Relaxed structures: Na(110) on V-ended V2AlC(0001) (211 MAX structure)

The metal film is strained to fit the substrate, and the learned potential PET-MAD placed it. DFT then relaxed the substrate's upper half and the film's two nearest planes, with the rest of the film rigid.

The strained film alone (28 Na atoms), relaxed in r2SCAN+rVV10:
28
Lattice="-2.88 4.9883 0 -11.5199 -9.9765 0 0 0 33.9146" pbc="T T F"
Na -11.96 -5.083 19.343
Na -4.578 -0.815 19.346
Na -4.166 2.753 19.34
Na -8.701 -6.527 19.378
Na -8.298 -2.975 19.352
Na -7.894 0.591 19.371
Na -0.838 1.353 19.371
Na -10.198 -3.9 22.349
Na -6.496 -1.776 22.335
Na -2.784 0.374 22.331
Na -6.081 1.792 22.333
Na -2.368 3.943 22.329
Na -10.602 -7.457 22.366
Na -6.912 -5.334 22.36
Na -8.772 -6.337 25.413
Na -12.064 -4.911 25.413
Na -5.07 -4.199 25.413
Na -8.361 -2.774 25.413
Na -4.658 -0.636 25.413
Na -0.955 1.502 25.413
Na -4.247 2.927 25.413
Na -10.624 -7.406 28.389
Na -6.921 -5.268 28.389
Na -10.212 -3.843 28.389
Na -6.51 -1.705 28.389
Na -2.807 0.433 28.389
Na -6.098 1.858 28.389
Na -2.395 3.996 28.389

The substrate's slab alone (24 Al, 24 C and 48 V atoms), relaxed in r2SCAN+rVV10:
96
Lattice="-2.88 4.9883 0 -11.5199 -9.9765 0 0 0 33.9146" pbc="T T F"
Al -11.519 -8.315 5.5
Al -12.959 -5.821 5.5
Al -10.079 -5.821 5.5
Al -7.199 -5.821 5.5
Al -11.519 -3.327 5.5
Al -8.639 -3.327 5.5
Al -5.759 -3.327 5.5
Al -7.199 -0.833 5.5
Al -4.319 -0.833 5.5
Al -1.439 -0.833 5.5
Al -5.759 1.662 5.5
Al -2.879 1.662 5.5
V -11.52 -6.651 7.651
V -8.64 -6.651 7.651
V -12.96 -4.157 7.651
V -10.08 -4.157 7.651
V -7.2 -4.157 7.651
V -8.64 -1.663 7.651
V -5.76 -1.663 7.651
V -2.88 -1.663 7.651
V -7.2 0.831 7.651
V -4.32 0.831 7.651
V -1.44 0.832 7.651
V -2.88 3.326 7.651
C -10.08 -7.483 8.779
C -11.52 -4.988 8.779
C -8.64 -4.988 8.779
C -5.76 -4.988 8.779
C -10.08 -2.494 8.779
C -7.2 -2.494 8.779
C -4.32 -2.494 8.779
C -5.76 0 8.779
C -2.88 0 8.779
C 0 0 8.779
C -4.32 2.494 8.779
C -1.44 2.494 8.779
V -11.52 -8.314 9.905
V -12.96 -5.82 9.905
V -10.08 -5.82 9.905
V -7.2 -5.82 9.905
V -11.52 -3.326 9.905
V -8.64 -3.326 9.905
V -5.76 -3.326 9.905
V -7.2 -0.831 9.905
V -4.32 -0.831 9.905
V -1.44 -0.831 9.905
V -5.76 1.663 9.905
V -2.88 1.663 9.905
Al -11.52 -6.651 12.056
Al -8.64 -6.651 12.056
Al -12.96 -4.157 12.056
Al -10.08 -4.157 12.056
Al -7.2 -4.157 12.056
Al -8.64 -1.663 12.056
Al -5.76 -1.663 12.056
Al -2.88 -1.663 12.056
Al -7.2 0.831 12.056
Al -4.32 0.831 12.056
Al -1.44 0.831 12.056
Al -2.88 3.325 12.056
V -11.522 -8.315 14.214
V -12.962 -5.821 14.214
V -10.082 -5.821 14.214
V -7.202 -5.821 14.214
V -11.522 -3.327 14.214
V -8.642 -3.327 14.214
V -5.762 -3.327 14.214
V -7.202 -0.833 14.214
V -4.322 -0.833 14.214
V -1.442 -0.833 14.214
V -5.762 1.661 14.214
V -2.882 1.661 14.214
C -10.082 -7.484 15.363
C -11.522 -4.99 15.363
C -8.642 -4.99 15.363
C -5.762 -4.99 15.363
C -10.082 -2.496 15.363
C -7.202 -2.496 15.363
C -4.322 -2.496 15.363
C -5.762 -0.002 15.363
C -2.882 -0.002 15.363
C -0.002 -0.002 15.363
C -4.322 2.492 15.363
C -1.442 2.492 15.363
V -11.522 -6.653 16.409
V -8.642 -6.653 16.409
V -12.962 -4.159 16.409
V -10.082 -4.159 16.409
V -7.202 -4.159 16.409
V -8.642 -1.665 16.409
V -5.762 -1.665 16.409
V -2.882 -1.665 16.409
V -7.202 0.829 16.409
V -4.322 0.829 16.409
V -1.442 0.829 16.409
V -2.882 3.323 16.409

The strained film alone (28 Na atoms), relaxed in r2SCAN+rVV10:
28
Lattice="-2.88 4.9883 0 -11.5199 -9.9765 0 0 0 33.9146" pbc="T T F"
Na -8.758 -6.29 18.718
Na -12.049 -4.865 18.718
Na -5.055 -4.152 18.718
Na -8.347 -2.727 18.718
Na -4.644 -0.589 18.718
Na -0.941 1.549 18.718
Na -4.232 2.974 18.718
Na -10.611 -7.36 21.651
Na -6.908 -5.222 21.651
Na -10.2 -3.797 21.651
Na -6.497 -1.659 21.651
Na -2.794 0.479 21.651
Na -6.085 1.904 21.651
Na -2.383 4.042 21.651
Na -8.758 -6.29 24.629
Na -12.05 -4.865 24.629
Na -5.055 -4.153 24.629
Na -8.347 -2.727 24.629
Na -4.644 -0.59 24.629
Na -0.941 1.548 24.629
Na -4.233 2.973 24.629
Na -10.61 -7.359 27.606
Na -6.907 -5.222 27.606
Na -10.198 -3.796 27.606
Na -6.495 -1.658 27.606
Na -2.793 0.479 27.606
Na -6.084 1.904 27.606
Na -2.381 4.042 27.606
